Relaxed surfaces of HgCdOSe (Pca21)

Miller indices refer to the conventional cell with roughly a = 6.7 Å, b = 8.1 Å, c = 6.5 Å. A slab's termination, or an adsorbate's site, needn't be the most stable one. Unless it was free, the lattice is the bulk crystal's, which may come from another functional.

A (010) slab with Hg4 beyond the crystal's formula (16 Cd, 20 Hg, 16 O and 16 Se atoms), relaxed in r2SCAN:
68
Lattice="6.4333 0 0 0 13.4027 0 0 0 32.5615" pbc="T T F"
Hg 2.519 4.237 7.532
Hg 5.714 5.823 7.543
Se 2.904 0.111 9.182
Se 6.098 3.047 9.213
Se 2.872 7.002 9.229
Se 6.113 9.946 9.193
Hg 3.57 2.532 9.759
Hg 0.342 7.523 9.763
Hg 0.472 0.71 9.894
Hg 3.684 9.338 9.903
O 2.893 3.914 11.459
Cd 0.67 4.142 11.466
Cd 3.885 5.91 11.482
O 6.108 6.136 11.464
Cd 0.674 10.832 11.534
Cd 3.893 12.622 11.521
O 2.893 10.632 11.581
O 6.112 12.824 11.574
O 2.896 0.614 12.983
Cd 0.694 0.8 13.043
Cd 3.92 2.584 12.952
O 6.118 2.776 12.967
O 2.902 7.277 12.982
Cd 0.703 7.465 12.956
O 6.113 9.436 12.996
Cd 3.91 9.255 13.051
Se 2.756 3.804 15.018
Se 5.976 6.26 15.034
Hg 0.041 3.577 15.051
Hg 3.262 6.484 15.068
Hg 0.06 10.217 15.078
Se 2.756 10.528 15.069
Se 5.969 12.917 15.05
Hg 3.271 13.232 15.063
Hg 0.055 0.171 17.498
Se 2.753 0.486 17.511
Se 5.973 2.875 17.492
Hg 3.276 3.186 17.483
Hg 0.045 6.918 17.494
Se 2.759 7.143 17.528
Se 5.972 9.599 17.544
Hg 3.258 9.825 17.51
Cd 0.693 4.147 19.511
Cd 3.911 12.602 19.519
O 2.896 3.966 19.565
Cd 3.919 5.937 19.606
O 6.118 6.125 19.58
O 2.902 10.626 19.594
Cd 0.703 10.819 19.61
O 6.113 12.789 19.579
O 2.895 0.578 20.987
Cd 0.677 0.781 21.04
Cd 3.891 2.57 21.027
O 6.11 2.771 20.98
O 2.891 7.267 21.098
Cd 0.669 7.493 21.08
Cd 3.887 9.261 21.095
O 6.109 9.489 21.103
Hg 0.467 4.065 22.659
Hg 3.689 12.693 22.667
Hg 3.558 5.879 22.799
Hg 0.353 10.871 22.803
Se 6.089 6.401 23.332
Se 2.882 10.355 23.348
Se 2.896 3.456 23.368
Se 6.121 13.291 23.38
Hg 2.498 7.58 25.018
Hg 5.736 9.166 25.029

A (010) slab with Hg4Se2 beyond the crystal's formula (16 Cd, 20 Hg, 16 O and 18 Se atoms), relaxed in r2SCAN:
70
Lattice="6.4333 0 0 0 13.4027 0 0 0 32.9455" pbc="T T F"
Se 6.029 6.055 7.265
Hg 3.779 5.117 7.955
Hg 1.205 4.225 8.247
Se 2.987 0.19 9.274
Se 6.122 10.002 9.395
Hg 3.263 2.785 9.583
Hg 6.427 7.369 9.587
Se 5.979 2.682 9.677
Se 2.706 7.229 9.657
Hg 3.712 9.559 10.092
Hg 0.656 0.238 10.186
O 2.753 3.944 11.6
O 5.965 6.115 11.562
Cd 3.768 12.691 11.722
Cd 0.537 4.144 11.756
Cd 3.76 5.923 11.762
O 2.777 10.709 11.81
Cd 0.558 10.758 11.815
O 5.982 12.79 11.849
Cd 0.555 7.44 13.011
Cd 3.757 2.607 13.054
O 2.719 0.648 13.157
O 5.943 2.799 13.224
O 2.739 7.284 13.234
O 5.945 9.396 13.22
Cd 0.517 0.84 13.314
Cd 3.737 9.26 13.254
Se 2.568 3.81 15.161
Se 5.791 6.292 15.161
Se 2.558 10.561 15.235
Hg 6.273 3.626 15.308
Hg 3.055 6.501 15.318
Hg 6.308 10.133 15.315
Se 5.788 12.869 15.252
Hg 3.115 13.271 15.253
Hg 3.091 3.27 17.631
Hg 6.271 6.902 17.627
Hg 3.056 9.776 17.638
Hg 6.331 0.132 17.693
Se 2.571 0.533 17.693
Se 5.775 2.842 17.71
Se 2.574 7.11 17.785
Se 5.784 9.592 17.784
Cd 3.733 12.562 19.632
O 2.729 4.007 19.726
Cd 0.521 4.142 19.692
O 5.956 6.119 19.712
O 2.726 10.604 19.722
O 5.935 12.755 19.788
Cd 3.771 5.963 19.935
Cd 0.54 10.795 19.892
O 2.765 0.613 21.097
Cd 3.774 2.645 21.131
O 5.994 2.694 21.136
Cd 0.552 0.712 21.223
Cd 0.544 7.48 21.183
Cd 3.754 9.259 21.19
O 5.969 9.458 21.345
O 2.748 7.288 21.383
Hg 3.873 13.165 22.76
Hg 0.495 3.843 22.853
Se 5.923 6.174 23.289
Se 2.762 10.721 23.268
Hg 3.21 6.033 23.358
Hg 0.046 10.618 23.362
Se 2.905 3.401 23.55
Se 6.203 13.213 23.672
Hg 4.421 9.177 24.699
Hg 0.562 8.286 24.99
Se 2.812 7.347 25.68

A (010) slab with Hg4Se4 beyond the crystal's formula (16 Cd, 20 Hg, 16 O and 20 Se atoms), relaxed in r2SCAN:
72
Lattice="6.4333 0 0 0 13.4027 0 0 0 32.9455" pbc="T T F"
Se 2.662 3.173 7.066
Se 5.878 6.894 7.08
Hg 0.992 4.975 7.162
Hg 4.209 5.091 7.157
Se 2.731 0.018 9.42
Se 5.939 10.04 9.442
Se 5.891 3.086 9.458
Se 2.667 6.964 9.476
Hg 3.319 2.502 9.892
Hg 0.096 7.558 9.909
Hg 0.336 0.751 10.073
Hg 3.544 9.298 10.088
O 2.743 3.891 11.619
O 5.957 6.163 11.633
Cd 0.534 4.176 11.679
Cd 3.748 5.881 11.7
Cd 3.77 12.58 11.748
O 2.756 10.591 11.787
Cd 0.55 10.876 11.771
O 5.975 12.869 11.774
Cd 3.799 2.564 13.097
Cd 0.581 7.488 13.114
O 2.771 0.601 13.185
Cd 0.573 0.824 13.242
O 5.99 2.795 13.163
O 2.773 7.263 13.186
O 5.987 9.451 13.209
Cd 3.788 9.237 13.258
Hg 6.339 3.597 15.25
Se 2.63 3.791 15.176
Se 5.851 6.28 15.207
Se 5.841 12.914 15.232
Hg 3.128 6.468 15.276
Hg 6.366 10.207 15.3
Se 2.63 10.527 15.265
Hg 3.141 13.244 15.271
Hg 3.149 3.195 17.646
Hg 6.358 0.159 17.674
Se 2.624 0.489 17.713
Se 5.847 2.876 17.68
Hg 6.345 6.934 17.67
Se 2.634 7.123 17.739
Hg 3.123 9.806 17.696
Se 5.847 9.612 17.77
O 2.77 3.951 19.736
Cd 0.572 4.166 19.688
Cd 3.79 12.579 19.704
Cd 3.798 5.915 19.831
O 5.989 6.14 19.76
O 2.773 10.608 19.782
Cd 0.583 10.839 19.849
O 5.987 12.801 19.761
O 2.758 0.533 21.171
Cd 0.553 0.823 21.197
Cd 3.767 2.527 21.174
O 5.973 2.812 21.158
Cd 0.531 7.522 21.245
O 2.741 7.239 21.313
Cd 3.751 9.227 21.266
O 5.96 9.512 21.327
Hg 0.327 4.105 22.857
Hg 3.553 12.652 22.872
Hg 3.312 5.844 23.036
Hg 0.102 10.901 23.053
Se 2.722 3.362 23.504
Se 5.883 6.438 23.469
Se 2.675 10.316 23.487
Se 5.948 13.385 23.526
Hg 0.992 8.312 25.788
Hg 4.208 8.428 25.783
Se 2.662 6.509 25.865
Se 5.879 10.229 25.879

A (010) slab with Hg4Se4 beyond the crystal's formula (4 Cd, 8 Hg, 4 O and 8 Se atoms), relaxed in r2SCAN:
24
Lattice="6.4333 0 0 0 6.7013 0 0 0 24.978" pbc="T T F"
Se 2.688 3.425 7.061
Se 5.904 6.627 7.061
Hg 0.338 4.283 7.721
Hg 3.555 5.769 7.721
Hg 6.334 0.381 9.612
Hg 3.117 2.97 9.612
Se 2.633 0.313 9.847
Se 5.849 3.038 9.847
O 2.799 3.859 11.678
O 6.016 6.193 11.678
Cd 0.643 4.255 11.919
Cd 3.86 5.797 11.919
Cd 0.643 0.904 13.059
Cd 3.86 2.446 13.059
O 2.799 0.508 13.3
O 6.016 2.842 13.3
Se 2.633 3.663 15.131
Se 5.849 6.389 15.131
Hg 6.334 3.732 15.366
Hg 3.117 6.32 15.366
Hg 0.338 0.932 17.257
Hg 3.555 2.419 17.257
Se 2.688 0.074 17.917
Se 5.904 3.276 17.917

A (010) slab with Hg8Se6 beyond the crystal's formula (8 Cd, 16 Hg, 8 O and 14 Se atoms), relaxed in r2SCAN:
46
Lattice="6.4333 0 0 0 13.4027 0 0 0 24.978" pbc="T T F"
Se 2.729 3.488 7.005
Se 5.901 6.596 7.035
Se 2.659 10.585 7.192
Hg 0.341 4.259 7.645
Hg 3.522 5.849 7.745
Hg 0.375 11.431 7.949
Hg 4.252 12.474 8.168
Hg 6.353 0.36 9.522
Hg 3.093 3.065 9.562
Hg 6.298 7.045 9.603
Hg 3.118 9.711 9.648
Se 5.852 2.938 9.734
Se 2.586 0.399 9.795
Se 2.591 7.08 9.846
Se 5.822 9.642 9.917
O 2.769 3.904 11.605
O 5.971 6.102 11.669
O 2.726 10.626 11.73
O 5.934 12.85 11.675
Cd 0.594 4.165 11.897
Cd 3.77 12.573 11.93
Cd 3.794 5.852 11.953
Cd 0.554 10.932 11.958
Cd 0.554 0.83 13.048
Cd 3.771 2.471 13.02
Cd 0.577 7.55 13.025
Cd 3.811 9.237 13.081
O 5.942 2.777 13.248
O 2.717 0.553 13.303
O 2.755 7.301 13.309
O 5.986 9.499 13.373
Se 2.606 3.761 15.061
Se 5.808 6.323 15.132
Se 2.635 10.464 15.244
Se 5.803 13.004 15.183
Hg 6.335 3.692 15.33
Hg 3.082 6.357 15.375
Hg 6.31 10.337 15.416
Hg 3.136 13.043 15.456
Hg 1.036 0.929 16.81
Hg 3.592 1.972 17.029
Hg 0.306 7.554 17.233
Hg 3.558 9.144 17.333
Se 5.875 2.818 17.786
Se 2.685 6.807 17.943
Se 5.946 9.915 17.973

A (001) slab (8 Cd, 8 Hg, 8 O and 8 Se atoms), relaxed in r2SCAN+rVV10 with the first 10 atoms held:
32
Lattice="6.6278 0 0 0 7.8987 0 0 0 27.2186" pbc="T T F"
Cd 4.159 3.367 11.652
Cd 0.845 4.532 11.652
Se 0.456 1.349 13.609
Se 3.77 6.55 13.609
O 3.873 3.181 13.802
O 0.56 4.717 13.802
Hg 3.154 1.077 14.105
Hg 6.468 6.822 14.105
Cd 5.782 3.367 14.862
Cd 2.469 4.532 14.862
Se 3.808 6.844 6.675
Hg 6.001 5.808 7.115
O 0.901 4.474 7.47
Hg 4.017 1.268 7.575
O 4.391 3.293 7.752
Cd 2.851 4.723 8.396
Cd 6.278 3.402 8.829
Se 6.138 6.404 10.15
Se 2.828 1.368 10.225
O 2.786 4.771 10.605
O 6.143 2.956 10.859
Hg 3.563 6.899 10.874
Hg 0.311 0.768 11.036
O 6.465 3.202 16.763
Se 2.987 1.33 16.966
O 3.071 4.737 17.041
Se 6.518 6.744 17.038
Hg 3.789 6.827 17.088
Cd 4.574 3.296 17.933
Cd 1.075 4.497 18.016
Hg 0.338 1.162 18.072
Se 6.462 2.997 19.828

A (101) slab (12 Cd, 12 Hg, 12 O and 12 Se atoms), relaxed in r2SCAN+rVV10 with the first 18 atoms held:
48
Lattice="7.8987 0 0 0 9.2269 0 0 0 28.2797" pbc="T T F"
Se 1.349 6.514 11.801
O 4.717 6.723 11.868
Se 1.349 1.246 12.435
Hg 6.822 2.034 12.363
Cd 3.367 3.052 12.43
O 4.717 1.306 12.646
Hg 6.822 6.417 12.586
Cd 3.367 6.451 13.606
Se 6.55 4.134 14.107
O 3.181 4.343 14.173
Cd 4.532 0.672 14.735
Se 6.55 8.093 14.741
Hg 1.077 8.88 14.668
Hg 1.077 4.037 14.891
O 3.181 8.153 14.952
Cd 4.532 4.071 15.911
Se 1.349 1.754 16.412
O 4.717 1.962 16.479
Se 2.045 1.257 6.935
Se 1.059 5.972 7.372
Hg 6.555 6.529 7.807
Cd 2.855 7.954 7.932
O 4.496 6.505 8.151
Hg 0.011 1.899 8.335
Cd 3.186 1.991 9.173
Se 6.527 8.956 9.352
Hg 1.093 4.822 9.749
O 3.078 9.127 9.793
Se 6.634 3.541 9.931
Cd 4.462 5.478 10.041
O 3.149 3.75 10.354
Hg 0.932 8.771 10.402
Cd 4.63 8.829 11.269
Hg 6.95 6.599 17.034
Cd 3.355 7.335 16.956
Hg 6.824 1.922 17.157
Se 1.397 5.537 17.157
O 4.884 5.735 17.296
Cd 3.383 1.512 18.247
O 3.7 8.702 18.573
Se 7.602 8.439 19.198
Cd 4.349 4.764 19.268
O 2.873 3.21 19.426
Hg 0.847 3.44 19.434
Se 6.327 2.994 19.646
Hg 1.85 7.305 19.839
Cd 5.216 7.772 19.778
O 3.656 6.469 20.433

A (210) slab (16 Cd, 16 Hg, 16 O and 16 Se atoms), relaxed in r2SCAN+rVV10 with the first 24 atoms held:
64
Lattice="6.4193 0 0 0 17.1314 0 0 0 26.5717" pbc="T T F"
Se 2.686 15.114 11.086
Se 5.895 12.274 11.289
Hg 3.182 12.639 11.457
Cd 3.938 1.697 11.711
Hg 6.391 4.197 11.752
O 6.089 1.978 11.903
Se 2.686 4.061 12.13
Cd 3.938 9.188 12.162
O 6.089 9.128 12.497
O 2.879 10.977 12.935
Cd 0.729 10.917 13.27
Se 5.895 16.044 13.302
O 2.879 0.995 13.529
Cd 0.729 1.276 13.721
Hg 3.182 15.907 13.679
Hg 6.391 7.465 13.975
Se 2.686 7.83 14.142
Se 5.895 4.991 14.345
Hg 3.182 5.355 14.513
Cd 3.938 11.544 14.767
Hg 6.391 14.045 14.808
O 6.089 11.826 14.959
Cd 3.938 1.904 15.217
Se 2.686 13.909 15.186
Se 6.317 13.121 6.68
Hg 4.214 14.234 7.169
O 2.871 15.711 7.557
Se 5.805 2.053 7.913
Se 2.689 5.316 7.858
Cd 0.938 15.068 8.097
Hg 0.349 4.36 8.337
Hg 3.448 3.034 8.62
Hg 0.278 11.406 8.697
Se 2.867 11.858 8.786
O 5.976 9.38 8.98
Cd 3.899 9.545 9.056
Cd 3.972 16.655 9.189
O 6.112 16.273 9.424
O 2.825 1.27 9.867
Cd 0.644 1.054 10.102
Se 5.861 6.123 10.167
Hg 3.146 6.035 10.47
O 2.829 8.293 10.488
Cd 0.669 8.531 10.596
Hg 6.378 14.732 11.063
O 6.093 1.806 15.546
O 2.945 3.775 16.076
Cd 0.779 3.544 16.269
Se 6.174 8.274 16.569
Hg 3.586 8.675 16.605
Cd 0.685 10.704 16.635
O 2.896 10.848 16.629
Hg 0.378 0.09 16.821
Cd 4.126 5.019 17.444
Se 5.786 15.011 17.373
Se 2.772 0.922 17.5
O 6.097 4.459 17.909
Cd 4.096 12.214 17.888
Hg 3.113 15.621 17.922
Hg 0.982 6 18.235
O 6.063 11.648 18.292
Cd 0.936 13.223 18.579
Se 3.115 7.069 18.728
O 2.914 13.726 18.843

A (111) slab (12 Cd, 12 Hg, 12 O and 12 Se atoms), relaxed in r2SCAN+rVV10 with the first 16 atoms held:
48
Lattice="9.2269 0 0 4.466 9.1461 0 0 0 25.9355" pbc="T T F"
Se 7.686 6.854 11.172
Se 4.798 3.682 11.256
Cd 4.861 1.029 11.797
Se 10.066 3.362 11.803
Cd 5.88 8.599 12.185
O 6.97 0.903 12.38
Hg 9.279 5.493 12.964
O 3.16 0.51 13.053
Hg 4.895 5.381 13.156
Cd 11.708 8.006 13.201
O 4.589 7.56 13.597
Hg 2.432 2.471 13.869
Hg 7.276 2.358 14.062
O 10.006 7.168 14.269
Se 7.178 4.849 14.607
Cd 8.26 8.443 14.763
Se 8.018 0.384 6.819
Se 7.74 7.858 7.273
Se 6.038 6.245 7.611
Cd 9.364 2.298 7.936
O 2.117 2.757 8.349
Cd 6.232 1.266 8.431
Hg 4.252 7.843 8.673
Cd 2.592 0.758 9.122
O 7.61 2.809 9.179
Hg 9.461 7.414 9.158
O 4.682 0.67 9.67
Hg 2.503 4.294 9.8
Hg 6.937 4.764 9.9
O 0.755 0.243 10.234
Se 11.657 6.865 10.373
Cd 8.37 1.606 10.885
Se 3.059 4.652 15.045
Se 9.628 1.644 15.508
Cd 4.792 8.203 15.72
Se 5.895 0.582 15.922
Cd 10.93 6.914 16.281
O 6.974 7.853 16.45
Cd 7.576 5.76 17.099
O 3.654 7.135 17.173
Cd 4.4 5.164 17.269
Hg 6.127 2.553 17.36
Hg 2.621 0.51 17.517
O 9.632 5.726 17.562
Hg 10.649 4.04 18.01
O 6.184 4.444 18.151
Hg 8.393 0.585 18.611
Se 3.018 2.444 18.96

A (122) slab (20 Cd, 20 Hg, 20 O and 20 Se atoms), relaxed in r2SCAN+rVV10 with the first 29 atoms held:
80
Lattice="10.1782 0 0 -4.0485 14.1608 0 0 0 25.9616" pbc="T T F"
Hg 2.935 3.586 10.8
O 2.734 13.779 10.797
Se -2.684 11.446 11.123
O 5.95 8.087 11.31
Cd 5.139 10.122 11.299
Se 3.458 0.986 11.549
O 4.759 4.644 11.569
Hg -0.761 4.285 11.747
Cd 4.234 6.762 11.777
Cd 7.163 1.522 11.87
Hg 0.91 7.864 11.853
Cd 2.21 12.323 12.348
Se 9.519 0.41 12.609
O 3.926 11.018 12.87
Se 1.434 4.111 13.036
Hg 7.393 7.963 13.026
O 2.734 7.575 13.129
Hg -1.114 11.543 13.132
Se 7.495 5.242 13.454
O 5.95 1.883 13.642
Cd 5.139 3.918 13.63
Se -0.59 8.942 13.881
O 0.71 12.601 13.901
Cd 4.234 0.557 14.108
Hg 5.369 12.241 14.079
Hg 0.91 1.66 14.185
Cd 3.114 9.479 14.201
Cd 2.21 6.118 14.679
Se 5.47 8.367 14.941
Se 3.803 8.971 6.696
Se -0.371 13.2 7.617
Hg 4.948 7.152 7.948
Se 6.477 2.257 8.01
Cd 5.881 10.125 8.007
Cd 1.879 0.796 8.149
O -2.416 9.362 8.364
Se 1.413 3.291 8.619
Hg 2.553 9.828 8.747
Hg -1.185 11.089 8.774
O 6.338 6.079 8.903
O 10.051 0.275 8.985
Cd 9.021 2.25 8.972
Hg 5.156 0.451 9.353
O 4.548 11.042 9.383
Hg 2.484 6.345 9.475
Cd 4.465 13.144 9.72
Cd 7.573 7.697 9.769
Cd 6.155 4.16 9.871
Se -0.339 6.476 10.098
Se 1.02 10.41 10.59
O 7.957 3.131 10.695
Hg -2.811 14.087 10.88
O 4.002 4.895 15.263
Hg 7.31 1.934 15.419
Se -2.663 11.711 15.355
O 2.748 1.26 15.518
Hg -1.457 5.348 15.728
Se 3.44 13.31 15.768
Cd 1.218 11.788 15.922
Se -0.598 2.824 16.127
O 1.84 9.707 16.058
O 0.688 6.36 16.176
Cd 0.047 8.408 16.373
Cd 3.479 3.148 16.505
Hg 5.275 6.264 16.68
Hg 6.435 9.761 16.943
Cd -1.845 13.659 16.86
O -1.919 8.272 17.374
O 0.13 12.898 17.42
Se 5.899 2.812 17.649
Hg 5.091 0.527 17.669
Hg 3.289 9.331 17.72
Hg 5.105 13.042 17.677
Se 7.754 6.603 17.829
Cd 1.693 5.522 17.862
Cd 0.799 1.966 18.22
O 2.132 3.512 18.166
O -3.327 14.083 18.376
Se 3.614 6.959 18.727
Se 5.124 10.725 18.939

A (210) slab (16 Cd, 16 Hg, 16 O and 16 Se atoms), relaxed in r2SCAN+rVV10 with the first 26 atoms held:
64
Lattice="6.4193 0 0 0 17.1314 0 0 0 27.8143" pbc="T T F"
Hg 3.182 12.639 11.457
Cd 3.938 1.697 11.711
Hg 6.391 4.197 11.752
O 6.089 1.978 11.903
Se 2.686 4.061 12.13
Cd 3.938 9.188 12.162
O 6.089 9.128 12.497
O 2.879 10.977 12.935
Cd 0.729 10.917 13.27
Se 5.895 16.044 13.302
O 2.879 0.995 13.529
Cd 0.729 1.276 13.721
Hg 3.182 15.907 13.679
Hg 6.391 7.465 13.975
Se 2.686 7.83 14.142
Se 5.895 4.991 14.345
Hg 3.182 5.355 14.513
Cd 3.938 11.544 14.767
Hg 6.391 14.045 14.808
O 6.089 11.826 14.959
Cd 3.938 1.904 15.217
Se 2.686 13.909 15.186
O 6.089 1.844 15.553
O 2.879 3.693 15.99
Cd 0.729 3.633 16.326
Se 5.895 8.76 16.358
Se 6.381 13.106 6.74
Hg 4.255 14.184 7.203
O 2.898 15.651 7.568
Cd 0.976 15.041 8.194
Hg 0.358 11.237 8.619
Se 2.902 11.813 8.776
O 5.987 9.289 9.016
Cd 3.914 9.503 9.09
Cd 3.972 16.648 9.188
O 6.125 16.354 9.428
Se 5.954 5.929 9.932
O 2.852 1.137 9.98
Cd 0.845 0.795 10.453
O 2.825 8.235 10.51
Cd 0.61 8.289 10.624
Hg 3.511 6.124 10.858
Hg 6.34 14.661 11.078
Se 2.658 15.111 11.083
Se 5.902 12.18 11.212
O 2.949 10.849 16.645
Hg 3.212 8.589 16.726
Cd 0.793 11.027 16.659
Hg 0.367 0.103 16.802
Se 5.793 14.99 17.371
Se 2.771 0.926 17.504
Cd 4.014 4.732 17.513
Hg 0.093 6.712 17.834
O 6.056 4.582 17.904
Hg 3.126 15.649 17.94
Cd 4.006 11.95 18.266
Se 2.714 6.791 18.498
O 6.144 11.601 18.544
Cd 0.917 13.36 18.732
O 2.945 13.773 18.823
Hg 0.536 9.802 19.826
Hg 3.902 8.879 20.299
Se 6.003 7.574 20.523
Se 2.679 11.035 20.513

A (210) slab (24 Cd, 24 Hg, 24 O and 24 Se atoms), relaxed in r2SCAN+rVV10 with the first 26 atoms held:
96
Lattice="6.4193 0 0 0 17.1314 0 0 0 33.9261" pbc="T T F"
Hg 3.182 5.355 14.513
Cd 3.938 11.544 14.767
Hg 6.391 14.045 14.808
O 6.089 11.826 14.959
Cd 3.938 1.904 15.217
Se 2.686 13.909 15.186
O 6.089 1.844 15.553
O 2.879 3.693 15.99
Cd 0.729 3.633 16.326
Se 5.895 8.76 16.358
O 2.879 10.843 16.585
Hg 3.182 8.624 16.735
Cd 0.729 11.124 16.777
Hg 6.391 0.182 17.031
Se 2.686 0.547 17.198
Se 5.895 14.838 17.401
Hg 3.182 15.203 17.568
Cd 3.938 4.261 17.823
Hg 6.391 6.761 17.864
O 6.089 4.542 18.014
Se 2.686 6.625 18.242
Cd 3.938 11.752 18.273
O 6.089 11.692 18.609
O 2.879 13.541 19.046
Se 5.895 1.476 19.413
Cd 0.729 13.481 19.382
Se 0.128 13.148 6.728
Hg 4.406 14.173 7.259
O 2.997 15.537 7.719
Hg 0.231 11.169 8.339
Se 2.96 11.578 8.523
Cd 1.141 14.849 8.508
O 6.119 9.256 9.015
Cd 4.028 9.348 9.164
Cd 4.055 16.515 9.383
O 6.18 16.166 9.588
Se 6.009 6.009 9.775
O 2.949 1.049 10.079
Cd 0.953 0.603 10.479
O 2.92 8.222 10.63
Cd 0.72 8.299 10.669
Hg 3.656 6.118 10.88
Se 5.964 12.08 11.11
Hg 3.181 12.278 11.063
Se 2.634 14.864 11.131
Hg 0.085 4.15 11.402
Hg 6.239 14.569 11.438
Cd 4.006 1.807 11.751
O 6.19 1.956 11.768
Se 2.702 4.121 12.117
Cd 3.959 9.172 12.369
O 6.114 8.987 12.529
O 2.859 10.982 12.935
Cd 0.688 10.871 13.224
Se 5.833 16.169 13.445
O 2.865 1.014 13.528
Hg 3.051 15.922 13.645
Cd 0.748 1.463 13.698
Hg 6.336 7.328 14.012
Se 5.895 4.835 14.206
Se 2.619 7.806 14.213
O 2.928 3.566 19.691
Hg 3.2 1.308 19.791
Cd 0.768 3.849 19.801
Se 2.7 10.424 20.248
Hg 6.373 10.15 20.267
Se 5.952 7.586 20.482
Hg 3.232 7.937 20.469
Cd 3.847 14.27 20.895
Hg 0.092 16.584 20.902
O 6.035 14.371 21.038
Cd 4 4.332 21.455
Se 2.703 16.612 21.483
O 6.191 4.382 21.693
O 2.96 6.251 21.987
Cd 0.856 6.189 22.453
Hg 3.552 11.266 22.65
Cd 0.671 13.367 22.68
O 2.866 13.437 22.722
Hg 0.462 2.643 22.943
Se 6.125 10.931 22.862
Se 5.771 0.439 23.449
Cd 4.208 7.265 23.41
Se 2.827 3.487 23.76
O 6.146 6.909 24.134
Hg 3.151 1.067 24.234
Se 2.659 9.187 24.253
Cd 3.9 14.419 24.452
O 6.086 14.142 24.561
Cd 0.885 15.89 24.725
O 2.902 16.286 25.021
Hg 0.019 8.618 25.266
Hg 0.378 12.411 25.801
Hg 3.601 10.887 25.958
Se 2.777 13.214 26.585
Se 5.99 10.3 27.029

A (121) slab (16 Cd, 16 Hg, 16 O and 16 Se atoms), relaxed in r2SCAN+rVV10 with the first 25 atoms held:
64
Lattice="9.2269 0 0 -0.2949 12.1424 0 0 0 26.3692" pbc="T T F"
Se 0.037 9.926 10.973
O 2.209 6.932 11.123
Cd 2.481 4.733 11.229
Se 5.305 9.444 11.385
Se 7.178 1.289 11.521
O 4.589 4.182 11.457
O 7.626 6.34 11.63
Se 3.22 0.807 11.934
O 0.779 3.59 11.963
Cd 8.26 4.633 12.848
Hg 6.898 7.925 13.044
Hg 2.515 7.755 13.189
Hg 4.518 11.077 13.18
Hg 0.135 10.907 13.325
Cd 1.414 2.124 13.463
Cd 4.861 3.74 13.613
Se 4.798 6.423 13.972
O 6.97 3.43 14.123
Cd 7.242 1.231 14.228
Se 0.839 5.942 14.384
O 0.123 0.68 14.456
Se 2.418 9.929 14.521
O 3.16 2.838 14.629
Se 7.686 9.448 14.933
O 5.54 0.088 14.963
Se 5.073 1.513 7.829
Hg 2.69 2.627 7.947
Se 0.733 0.952 8.184
O 6.569 10.377 8.204
Cd 4.554 11.098 8.173
Se 2.808 5.186 8.336
Hg 0.323 5.252 8.307
Cd 1.036 9.116 8.275
Se 7.36 4.135 8.547
O 8.884 7.646 8.501
Cd 6.817 8.295 8.603
O 2.889 9.863 8.658
O 5.235 7.034 9.043
Cd 3.589 8.077 9.877
Hg 1.765 11.774 9.985
Hg 8.989 2.593 10.063
Hg 7.026 11.355 10.061
Hg 4.896 2.23 10.314
Cd 5.951 5.529 10.363
Cd 0.103 7.242 10.727
Cd 3.767 1.01 15.896
Hg 7.253 4.538 15.941
Hg 2.562 4.567 15.871
Hg -0.023 7.358 16.398
Hg 5.053 7.466 16.369
Cd 5.95 10.839 16.511
Cd 0.586 0.744 16.602
O 2.122 11.916 16.995
Cd 2.694 9.815 17.232
O 4.745 9.341 17.39
Se 0.164 3.133 17.508
O 7.659 11.842 17.498
Se 7.095 6.257 17.701
Cd 8.827 10.228 17.806
O 0.922 8.725 17.866
Se 3.001 5.904 17.996
Hg 7.251 2.032 18.094
Hg 4.124 3.767 18.427
Se 4.886 1.415 18.52

A (011) slab (12 Cd, 12 Hg, 12 O and 12 Se atoms), relaxed in r2SCAN+rVV10 with the first 16 atoms held:
48
Lattice="6.6278 0 0 0 10.1782 0 0 0 28.4259" pbc="T T F"
Cd 5.782 6.259 12.172
O 0.56 7.975 12.201
Se 2.858 3.458 12.418
Hg 0.16 2.935 12.631
Cd 2.469 7.163 12.906
Se 3.77 9.519 13.207
O 6.068 4.759 13.723
Hg 6.468 9.417 13.763
Cd 4.159 4.234 14.662
O 2.754 5.95 14.692
Se 0.456 1.434 14.908
Hg 3.154 0.91 15.122
Cd 0.845 5.139 15.397
Se 6.172 7.495 15.698
O 3.873 2.734 16.214
Hg 3.474 7.393 16.254
Se 2.407 7.757 7.133
O 0.162 1.383 7.272
Cd 0.549 9.507 7.393
Hg 5.049 2.312 7.711
Se 3.038 3.689 7.925
Hg 0.826 6.503 8.613
O 5.945 8.475 8.874
Cd 1.437 1.948 9.012
Cd 3.866 8.409 9.415
O 2.443 10.137 9.695
Se 6.491 4.737 10.005
Hg 3.605 4.943 10.111
Cd 0.56 9.237 10.5
Se 6.021 1.418 10.714
O 3.826 6.874 11.154
Hg 3.268 1.179 11.35
Cd 5.765 2.129 17.166
O 0.436 3.992 17.245
Se 2.922 9.607 17.335
Hg 0.34 8.851 17.736
Cd 2.444 3.314 17.863
Se 3.563 5.674 18.497
O 6.361 0.704 18.722
Hg 6.518 5.462 18.771
O 3.386 2.012 19.325
Cd 4.539 10.078 19.544
Hg 2.671 7.57 19.939
Se 6.493 7.613 20.094
Cd 1.503 0.981 20.154
Hg 5.012 2.875 20.23
O 2.848 9.545 20.718
Se 0.619 3.395 20.977
